Relaxed structures from a DFT study of gaseous PH2(OMe); name: methoxyphosphine

They can include metastable forms and fragments. An ion may have rearranged or come apart. Learned potentials proposed many of the starting structures.

The neutral form of PH2(OMe) (1 C, 5 H, 1 O and 1 P atoms, singlet), relaxed in ωB97X-D3(BJ):
8
pbc="F F F"
P -1.495 0.133 -0.772
H -1.755 -0.706 0.354
H -1.425 1.292 0.059
C 0.97 -0.142 0.125
O 0.099 -0.162 -0.995
H 0.96 0.845 0.603
H 1.976 -0.363 -0.234
H 0.67 -0.896 0.861

The cation of PH2(OMe) (1 C, 5 H, 1 O and 1 P atoms, charge +1, doublet), relaxed in ωB97X-D3(BJ):
8
pbc="F F F"
P -1.153 -0.048 -0.99
H -2.249 -0.925 -0.984
H -1.543 1.235 -0.55
C 1.066 0.003 0.539
O -0.104 -0.676 -0.04
H 0.842 1.059 0.691
H 1.898 -0.142 -0.148
H 1.244 -0.505 1.483
